Relaxed crystal structures

K2PdBi2 (Cmcm), relaxed in r2SCAN:
{"group": "Cmcm", "cell": {"a": 6.033, "b": 19.043, "c": 6.468}, "sites": [["K", "4c", 0, 0.709, 0.25], ["K", "4c", 0, 0.4533, 0.25], ["Pd", "4c", 0, 1.0009, 0.25], ["Bi", "8f", 0, 0.1186, 0.0018]]}

Cs4PdPb4 (I-4), relaxed in r2SCAN:
{"group": "I-4", "cell": {"a": 11.668, "c": 6.934}, "sites": [["Cs", "8g", 0.2661, 0.1202, 0.6387], ["Pb", "8g", 0.1279, 0.0477, 0.1559], ["Pd", "2b", 0, 0, 0.5]]}

Cs4PdPb4 (C2/c), relaxed in r2SCAN:
{"group": "C2/c", "cell": {"a": 16.652, "b": 6.985, "c": 15.606, "beta": 118.22}, "sites": [["Pd", "4e", 0, 0.233, 0.25], ["Pb", "8f", 0.0762, 0.8918, 0.2166], ["Pb", "8f", 0.08, 0.5751, 0.3584], ["Cs", "8f", 0.1461, 0.3933, 0.1517], ["Cs", "8f", 0.1485, 0.0729, 0.4935]]}

Cs3Pb3Bi (R3c), relaxed in r2SCAN:
{"group": "R3c", "cell": {"a": 13.395, "c": 14.157}, "sites": [["Cs", "18b", 0.7378, 0.6427, 0.08], ["Pb", "18b", 0.113, 0.1439, 0.9627], ["Bi", "6a", 0, 0, 0.1427]]}

Cs3Pb3Bi (P21/m), relaxed in r2SCAN:
{"group": "P2_1/m", "cell": {"a": 12.854, "b": 7.283, "c": 7.798, "beta": 94.47}, "sites": [["Cs", "2e", -0.0212, 0.25, 0.8253], ["Cs", "2e", 0.5085, 0.25, 0.7927], ["Cs", "2e", 0.2146, 0.25, 0.4421], ["Bi", "2e", 0.8916, 0.25, 0.332], ["Pb", "2e", 0.6535, 0.25, 0.3619], ["Pb", "4f", 0.7482, 0.0341, 0.0726]]}

Cs3Pb3Bi (P-1), relaxed in r2SCAN:
{"group": "P-1", "cell": {"a": 13.017, "b": 7.077, "c": 7.789, "alpha": 89.21, "beta": 93.16, "gamma": 90.02}, "sites": [["Cs", "2i", 0.976, 0.2546, 0.8226], ["Cs", "2i", 0.513, 0.2571, 0.8051], ["Cs", "2i", 0.2235, 0.2669, 0.4265], ["Pb", "2i", 0.8885, 0.2389, 0.3361], ["Pb", "2i", 0.6523, 0.2395, 0.365], ["Pb", "2i", 0.7489, 0.0287, 0.0713], ["Bi", "2i", 0.7507, 0.4753, 0.0847]]}

CsPbBi (C2/c), relaxed in r2SCAN:
{"group": "C2/c", "cell": {"a": 10.295, "b": 10.085, "c": 13.767, "beta": 86.53}, "sites": [["Cs", "8f", 0.2322, 0.4883, 0.4232], ["Pb", "8f", 0.0945, 0.125, 0.3316], ["Bi", "8f", 0.8836, 0.3448, 0.3211]]}
